Relaxed structures from a DFT study of interstitial N at the perfect screw dislocation in Si (Fd-3m)

They can include metastable forms and reference structures, such as a clean host or a free molecule. Learned potentials proposed many of the starting structures, and made any amorphous part.

The defect in the dipole's cell (NSi576, charge +1), relaxed in r2SCAN:
577
Lattice="20.3435 -18.8596 1.9249 19.8426 18.8596 -1.9245 0 0 15.3992" pbc="T T T"
Si 28.888 9.828 -0.946
Si 13.282 8.96 -0.702
Si 26.657 9.079 -0.729
Si 13.277 6.605 -0.633
Si 15.502 9.766 -0.561
Si 24.409 13.011 -0.57
Si 17.764 5.872 -0.467
Si 24.443 5.927 -0.534
Si 19.982 6.68 -0.455
Si 19.974 9.036 -0.496
Si 22.194 9.843 -0.535
Si 15.501 12.125 -0.53
Si 22.187 12.201 -0.482
Si 17.719 12.927 -0.445
Si 17.793 3.519 -0.327
Si 17.698 15.282 -0.31
Si 19.907 16.101 -0.287
Si 13.572 -0.451 0.047
Si 15.738 0.363 -0.034
Si 39.032 0.384 0.017
Si 19.833 18.452 -0.037
Si 5.586 0.441 0.085
Si 28.989 0.535 0.231
Si 24.662 -3.498 0.379
Si 13.505 -2.808 0.359
Si 5.479 2.785 0.362
Si 34.518 3.505 0.449
Si 26.894 -2.696 0.516
Si 32.407 0.642 0.479
Si 11.319 -3.695 0.648
Si 7.713 3.506 0.608
Si 11.306 -6.013 0.725
Si 32.205 2.923 0.699
Si 7.708 5.881 0.7
Si 29.147 -6.666 0.818
Si 30.014 6.691 0.868
Si 30.021 9.048 0.932
Si 9.923 6.65 1.042
Si 9.924 9.014 0.958
Si 9.053 -6.675 1.052
Si 31.361 -5.882 1.157
Si 31.347 -3.493 1.235
Si 27.755 3.693 1.236
Si 27.765 6.013 1.174
Si 12.159 9.762 1.174
Si 25.545 9.854 1.243
Si 12.203 2.676 1.346
Si 14.409 5.839 1.337
Si 25.543 12.219 1.306
Si 6.758 -2.662 1.383
Si 16.632 6.64 1.432
Si 23.325 6.707 1.401
Si 16.626 8.996 1.38
Si 23.319 9.065 1.373
Si 18.846 9.801 1.428
Si 14.378 12.914 1.379
Si 4.54 -3.486 1.505
Si 33.585 -2.788 1.501
Si 25.577 2.795 1.517
Si 14.425 3.482 1.486
Si 21.107 5.902 1.477
Si 18.838 12.156 1.474
Si 21.055 12.965 1.467
Si 10.283 -0.546 1.605
Si 18.92 2.733 1.629
Si 21.131 3.546 1.606
Si 21.026 15.319 1.61
Si 25.575 0.434 1.793
Si 16.788 -0.431 1.947
Si 23.39 -0.381 1.887
Si 2.183 0.414 1.912
Si 12.405 0.354 1.881
Si 18.997 0.384 1.893
Si 33.638 -0.463 2.02
Si 6.669 -0.339 2.031
Si 35.817 0.399 1.994
Si 19.144 -16.124 2.197
Si 21.358 -15.308 2.21
Si 21.289 -3.537 2.197
Si 16.837 -2.782 2.18
Si 23.504 -2.722 2.238
Si 21.341 -12.953 2.338
Si 19.093 -6.695 2.336
Si 21.314 -5.891 2.341
Si 14.623 -3.584 2.289
Si 35.662 2.735 2.315
Si 4.354 3.572 2.288
Si 16.884 -12.209 2.39
Si 23.562 -12.15 2.408
Si 16.875 -9.85 2.432
Si 23.564 -9.792 2.437
Si 19.1 -9.053 2.384
Si 14.635 -5.937 2.422
Si 14.65 -12.987 2.494
Si 25.794 -6.629 2.501
Si 10.152 -2.768 2.515
Si 12.414 -9.077 2.635
Si 25.785 -8.985 2.57
Si 12.418 -6.73 2.637
Si 28.053 -3.499 2.562
Si 28.032 -5.868 2.686
Si 8.809 2.866 2.655
Si 31.104 3.628 2.714
Si 28.86 0.573 2.804
Si 31.135 5.962 2.769
Si 8.704 0.561 2.934
Si 28.89 9.843 2.913
Si 7.931 -5.859 3.043
Si 11.056 5.845 3.035
Si 32.506 -6.742 3.083
Si 28.884 2.884 3.094
Si 13.277 8.99 3.148
Si 26.661 9.082 3.148
Si 7.942 -3.491 3.16
Si 30.259 -2.765 3.2
Si 11.059 3.48 3.178
Si 13.282 6.629 3.219
Si 26.66 6.726 3.157
Si 24.441 5.932 3.324
Si 15.503 9.774 3.286
Si 22.191 9.837 3.313
Si 15.498 12.131 3.315
Si 24.405 13 3.27
Si 34.712 -3.585 3.429
Si 24.46 3.577 3.442
Si 17.759 5.863 3.378
Si 19.978 6.674 3.391
Si 19.971 9.03 3.352
Si 22.185 12.194 3.366
Si 17.717 12.933 3.407
Si 3.39 -2.719 3.488
Si 15.566 2.695 3.467
Si 17.783 3.508 3.516
Si 17.695 15.288 3.546
Si 36.929 -2.788 3.558
Si 22.251 2.767 3.55
Si 19.905 16.104 3.57
Si 26.803 -0.338 3.688
Si 3.232 -0.38 3.828
Si 20.122 -0.401 3.839
Si 15.611 0.354 3.822
Si 22.32 0.416 3.799
Si 13.383 -0.458 3.928
Si 36.929 -0.439 3.858
Si 5.398 0.435 3.902
Si 39.116 0.389 3.869
Si 19.849 18.452 3.861
Si 32.517 0.389 3.957
Si 22.485 -16.096 4.108
Si 17.959 -3.564 4.12
Si 20.172 -2.751 4.092
Si 30.405 -0.552 4.142
Si 18.04 -15.328 4.16
Si 24.645 -3.485 4.225
Si 13.492 -2.801 4.208
Si 5.465 2.792 4.213
Si 18.011 -12.974 4.293
Si 24.683 -12.934 4.335
Si 20.232 -12.173 4.275
Si 20.224 -9.816 4.311
Si 22.447 -9.015 4.347
Si 15.761 -6.713 4.335
Si 22.443 -6.656 4.291
Si 17.98 -5.917 4.255
Si 26.868 -2.664 4.337
Si 34.527 3.513 4.297
Si 15.764 -9.067 4.375
Si 24.667 -5.849 4.382
Si 13.54 -12.204 4.471
Si 26.907 -12.154 4.502
Si 13.544 -9.857 4.518
Si 26.909 -9.799 4.511
Si 11.258 -3.518 4.462
Si 32.306 2.718 4.454
Si 7.652 3.681 4.494
Si 11.265 -5.892 4.562
Si 7.665 5.999 4.565
Si 29.149 -6.692 4.675
Si 29.999 6.714 4.744
Si 29.139 -9.051 4.754
Si 9.927 9.015 4.809
Si 30.011 9.063 4.796
Si 9.048 -6.655 4.91
Si 9.919 6.658 4.887
Si 31.401 -6.027 4.997
Si 27.795 5.904 5.041
Si 31.416 -3.706 5.063
Si 27.793 3.527 5.134
Si 12.158 9.759 5.05
Si 25.528 9.877 5.092
Si 6.766 -2.694 5.206
Si 12.212 2.646 5.223
Si 14.408 5.825 5.183
Si 16.628 8.989 5.224
Si 23.312 9.066 5.224
Si 25.528 12.23 5.16
Si 14.383 12.897 5.237
Si 4.545 -3.502 5.345
Si 14.433 3.464 5.338
Si 21.098 5.905 5.326
Si 16.632 6.631 5.279
Si 23.315 6.709 5.253
Si 18.848 9.799 5.277
Si 18.841 12.157 5.322
Si 21.06 12.968 5.316
Si 33.597 -2.812 5.365
Si 25.571 2.788 5.375
Si 8.68 0.529 5.457
Si 18.911 2.735 5.475
Si 21.122 3.55 5.452
Si 21.032 15.324 5.46
Si 25.693 0.442 5.629
Si 33.682 -0.458 5.747
Si 6.558 -0.372 5.741
Si 16.789 -0.433 5.748
Si 23.468 -0.374 5.737
Si 18.982 0.384 5.713
Si 2.204 0.413 5.822
Si 35.841 0.367 5.815
Si 12.301 0.323 5.875
Si 19.166 -16.121 6.047
Si 16.83 -2.781 6.02
Si 21.377 -15.312 6.059
Si 14.618 -3.587 6.134
Si 21.293 -3.53 6.051
Si 23.509 -2.716 6.095
Si 35.681 2.708 6.144
Si 4.353 3.571 6.145
Si 21.353 -12.956 6.188
Si 16.889 -12.199 6.243
Si 19.104 -9.045 6.237
Si 19.097 -6.69 6.19
Si 21.317 -5.885 6.193
Si 23.572 -12.156 6.259
Si 16.881 -9.843 6.285
Si 23.565 -9.8 6.286
Si 25.785 -6.658 6.344
Si 14.635 -5.939 6.264
Si 14.665 -12.991 6.352
Si 25.792 -9.021 6.413
Si 12.41 -6.715 6.441
Si 28.007 -3.51 6.38
Si 8.814 2.751 6.363
Si 12.406 -9.069 6.463
Si 28.01 -5.877 6.526
Si 10.162 -2.879 6.509
Si 31.117 3.505 6.478
Si 31.134 5.874 6.583
Si 30.355 -0.585 6.653
Si 10.265 -0.574 6.783
Si 28.882 9.842 6.77
Si 7.915 -5.855 6.903
Si 30.253 -2.897 6.899
Si 11.038 5.837 6.878
Si 32.507 -6.749 6.978
Si 7.913 -3.491 7.039
Si 11.025 3.471 7.001
Si 26.646 6.735 6.966
Si 13.283 8.949 6.994
Si 26.652 9.084 6.974
Si 28.904 2.771 7.068
Si 13.277 6.597 7.064
Si 15.505 9.751 7.134
Si 24.409 13.009 7.132
Si 17.764 5.873 7.232
Si 24.435 5.929 7.168
Si 19.983 6.678 7.246
Si 19.973 9.035 7.205
Si 22.194 9.842 7.166
Si 15.507 12.104 7.159
Si 22.187 12.2 7.22
Si 34.716 -3.609 7.279
Si 3.406 -2.722 7.334
Si 15.583 2.704 7.327
Si 24.446 3.574 7.294
Si 17.717 12.925 7.257
Si 36.92 -2.791 7.416
Si 22.237 2.766 7.395
Si 17.794 3.519 7.372
Si 17.692 15.282 7.395
Si 19.9 16.1 7.42
Si 32.377 0.33 7.566
Si 22.291 0.414 7.616
Si 3.355 -0.381 7.705
Si 13.575 -0.45 7.746
Si 20.086 -0.403 7.672
Si 26.65 -0.379 7.673
Si 36.885 -0.443 7.717
Si 15.743 0.364 7.664
Si 39.066 0.383 7.732
Si 19.806 18.448 7.7
Si 5.581 0.438 7.794
Si 20.158 -2.753 7.939
Si 28.759 0.542 7.94
Si 22.485 -16.094 7.974
Si 18.045 -15.334 8.007
Si 17.946 -3.562 7.967
Si 18.015 -12.98 8.139
Si 20.233 -12.178 8.121
Si 22.436 -6.666 8.141
Si 17.969 -5.918 8.105
Si 24.639 -3.511 8.076
Si 13.507 -2.807 8.059
Si 5.474 2.781 8.066
Si 34.52 3.477 8.117
Si 24.685 -12.934 8.196
Si 20.223 -9.823 8.159
Si 15.754 -9.073 8.225
Si 22.444 -9.022 8.196
Si 15.749 -6.717 8.187
Si 24.658 -5.869 8.228
Si 26.857 -2.704 8.207
Si 32.302 2.652 8.243
Si 13.524 -12.213 8.312
Si 11.319 -3.693 8.349
Si 7.709 3.502 8.31
Si 26.901 -12.137 8.401
Si 13.525 -9.85 8.364
Si 26.903 -9.788 8.388
Si 11.306 -6.01 8.428
Si 7.703 5.875 8.4
Si 29.139 -6.689 8.516
Si 29.139 -9.05 8.604
Si 30.012 6.683 8.57
Si 30.021 9.042 8.637
Si 9.92 6.639 8.742
Si 9.919 9 8.657
Si 9.051 -6.664 8.759
Si 31.36 -5.94 8.851
Si 31.358 -3.575 8.921
Si 27.747 3.692 8.942
Si 27.761 6.012 8.875
Si 12.157 9.734 8.874
Si 25.543 9.854 8.947
Si 12.202 2.676 9.046
Si 14.408 5.84 9.039
Si 25.543 12.218 9.008
Si 6.758 -2.662 9.085
Si 16.632 6.639 9.133
Si 23.323 6.707 9.106
Si 16.625 8.995 9.082
Si 23.317 9.064 9.075
Si 18.845 9.8 9.129
Si 14.378 12.867 9.066
Si 4.54 -3.488 9.208
Si 33.579 -2.832 9.196
Si 25.565 2.793 9.22
Si 14.425 3.483 9.187
Si 21.105 5.901 9.179
Si 18.836 12.155 9.175
Si 21.053 12.964 9.168
Si 10.284 -0.545 9.305
Si 18.919 2.734 9.332
Si 21.13 3.545 9.311
Si 21.023 15.318 9.312
Si 33.487 -0.485 9.455
Si 25.49 0.433 9.511
Si 16.791 -0.43 9.65
Si 23.33 -0.385 9.6
Si 2.163 0.409 9.635
Si 12.407 0.354 9.581
Si 19 0.385 9.598
Si 35.691 0.352 9.631
Si 6.67 -0.339 9.736
Si 19.156 -16.125 9.901
Si 21.365 -15.309 9.915
Si 21.278 -3.542 9.898
Si 16.837 -2.782 9.882
Si 23.487 -2.727 9.937
Si 21.344 -12.954 10.04
Si 19.089 -6.7 10.036
Si 21.308 -5.896 10.042
Si 14.623 -3.584 9.99
Si 35.649 2.698 9.987
Si 4.346 3.566 9.993
Si 16.88 -12.217 10.086
Si 23.562 -12.154 10.11
Si 16.875 -9.858 10.131
Si 23.56 -9.797 10.137
Si 19.097 -9.057 10.084
Si 14.634 -5.938 10.123
Si 14.656 -13.018 10.184
Si 25.781 -6.642 10.198
Si 28.022 -3.521 10.242
Si 10.152 -2.766 10.216
Si 12.413 -9.08 10.336
Si 25.779 -8.996 10.269
Si 12.418 -6.732 10.338
Si 31.15 3.488 10.285
Si 28.017 -5.886 10.378
Si 28.765 0.567 10.425
Si 8.807 2.866 10.356
Si 31.151 5.855 10.418
Si 8.706 0.561 10.635
Si 28.891 9.839 10.613
Si 7.93 -5.854 10.748
Si 11.056 5.844 10.737
Si 32.504 -6.781 10.779
Si 30.24 -2.834 10.84
Si 28.905 2.861 10.776
Si 7.943 -3.488 10.863
Si 11.058 3.479 10.879
Si 13.281 6.628 10.923
Si 26.663 6.72 10.861
Si 13.275 8.989 10.855
Si 26.663 9.078 10.85
Si 24.442 5.931 11.027
Si 15.501 9.772 10.992
Si 22.19 9.836 11.014
Si 15.494 12.128 11.02
Si 24.405 13 10.971
Si 34.714 -3.649 11.096
Si 24.462 3.575 11.149
Si 17.757 5.865 11.081
Si 19.977 6.673 11.093
Si 19.97 9.029 11.053
Si 22.185 12.193 11.066
Si 17.713 12.933 11.106
Si 3.388 -2.72 11.19
Si 15.565 2.696 11.169
Si 17.782 3.509 11.219
Si 17.687 15.289 11.241
Si 36.901 -2.798 11.259
Si 22.252 2.765 11.256
Si 19.896 16.104 11.269
Si 26.761 -0.347 11.375
Si 32.466 0.35 11.43
Si 3.232 -0.381 11.536
Si 15.612 0.355 11.525
Si 22.311 0.416 11.526
Si 19.811 18.453 11.545
Si 30.357 -0.598 11.632
Si 13.385 -0.457 11.629
Si 36.76 -0.451 11.563
Si 20.117 -0.402 11.554
Si 5.398 0.435 11.607
Si 38.997 0.369 11.585
Si 22.476 -16.101 11.819
Si 17.957 -3.568 11.822
Si 20.17 -2.754 11.797
Si 18.022 -15.348 11.857
Si 24.634 -3.494 11.921
Si 13.493 -2.8 11.908
Si 5.465 2.793 11.915
Si 18.002 -12.99 11.989
Si 24.676 -12.941 12.038
Si 20.223 -12.183 11.974
Si 20.218 -9.825 12.011
Si 22.441 -9.022 12.048
Si 15.758 -6.722 12.035
Si 22.437 -6.663 11.991
Si 17.977 -5.922 11.956
Si 26.852 -2.674 12.023
Si 34.506 3.488 11.97
Si 15.758 -9.079 12.072
Si 24.66 -5.857 12.08
Si 32.299 2.659 12.108
Si 13.536 -12.234 12.152
Si 26.9 -12.164 12.204
Si 13.539 -9.88 12.213
Si 26.899 -9.812 12.211
Si 11.259 -3.519 12.162
Si 7.652 3.682 12.196
Si 11.265 -5.893 12.261
Si 7.665 6 12.266
Si 29.13 -6.717 12.367
Si 30.019 6.665 12.405
Si 29.128 -9.069 12.452
Si 9.925 9.018 12.511
Si 30.019 9.029 12.477
Si 9.05 -6.658 12.611
Si 9.919 6.66 12.589
Si 31.381 -6.075 12.684
Si 31.378 -3.768 12.731
Si 27.808 5.887 12.737
Si 27.82 3.509 12.822
Si 12.155 9.769 12.757
Si 25.53 9.876 12.792
Si 6.767 -2.692 12.906
Si 12.212 2.647 12.923
Si 14.408 5.827 12.886
Si 16.625 8.994 12.931
Si 23.313 9.066 12.924
Si 25.53 12.229 12.859
Si 14.375 12.905 12.942
Si 4.546 -3.503 13.044
Si 33.574 -2.929 13.007
Si 14.433 3.466 13.04
Si 21.099 5.904 13.027
Si 16.631 6.635 12.983
Si 23.317 6.709 12.954
Si 18.847 9.8 12.977
Si 18.841 12.158 13.02
Si 21.06 12.968 13.014
Si 25.592 2.782 13.073
Si 8.686 0.531 13.155
Si 18.912 2.735 13.177
Si 21.123 3.55 13.156
Si 21.034 15.325 13.154
Si 33.442 -0.607 13.28
Si 25.737 0.439 13.348
Si 6.565 -0.37 13.439
Si 18.979 0.384 13.424
Si 16.787 -0.434 13.453
Si 23.497 -0.374 13.455
Si 2.179 0.413 13.516
Si 12.301 0.323 13.575
Si 35.614 0.324 13.569
Si 16.83 -2.784 13.722
Si 19.13 -16.137 13.754
Si 21.35 -15.326 13.765
Si 14.618 -3.59 13.834
Si 21.298 -3.53 13.754
Si 23.517 -2.716 13.799
Si 4.35 3.572 13.845
Si 21.34 -12.968 13.889
Si 16.878 -12.212 13.937
Si 19.099 -9.051 13.936
Si 19.096 -6.693 13.89
Si 21.317 -5.887 13.895
Si 35.605 2.686 13.851
Si 14.656 -13.011 14.041
Si 23.562 -12.163 13.96
Si 16.877 -9.853 13.983
Si 23.559 -9.806 13.987
Si 25.782 -6.664 14.043
Si 14.633 -5.944 13.963
Si 25.787 -9.026 14.114
Si 12.409 -6.723 14.138
Si 27.994 -3.519 14.064
Si 30.432 -0.644 14.088
Si 8.818 2.752 14.062
Si 31.127 3.505 14.149
Si 12.407 -9.079 14.155
Si 28.007 -5.883 14.219
Si 10.162 -2.879 14.208
Si 31.143 5.875 14.272
N 32.124 -0.161 14.407
Si 10.266 -0.574 14.483
Si 7.915 -5.855 14.601
Si 30.24 -2.911 14.561
Si 11.04 5.841 14.579
Si 32.496 -6.734 14.684
Si 7.914 -3.492 14.738
Si 11.027 3.474 14.701
Si 26.656 6.73 14.66
Si 28.932 2.771 14.771
Si 34.704 -3.596 14.974
Si 3.408 -2.721 15.03
Si 15.582 2.703 15.026
Si 24.458 3.571 14.988
Si 36.913 -2.792 15.114
Si 22.246 2.766 15.094
Si 22.31 0.413 15.321
Si 3.36 -0.378 15.386
Si 20.098 -0.403 15.376
Si 26.803 -0.367 15.372
Si 36.835 -0.443 15.402
Si 20.163 -2.752 15.64
Si 22.479 -16.094 15.671
Si 17.995 -15.36 15.714
Si 17.95 -3.561 15.667
Si 17.993 -12.998 15.838
Si 20.217 -12.189 15.821
Si 22.443 -6.663 15.841
Si 17.971 -5.917 15.804
Si 24.685 -12.932 15.895
Si 20.218 -9.829 15.858
Si 15.755 -9.073 15.922
Si 22.442 -9.022 15.895
Si 15.75 -6.716 15.886
Si 24.669 -5.861 15.928
Si 13.529 -12.212 16.003
Si 26.902 -12.131 16.102
Si 13.526 -9.848 16.061
Si 26.908 -9.78 16.088
Si 29.145 -9.034 16.304
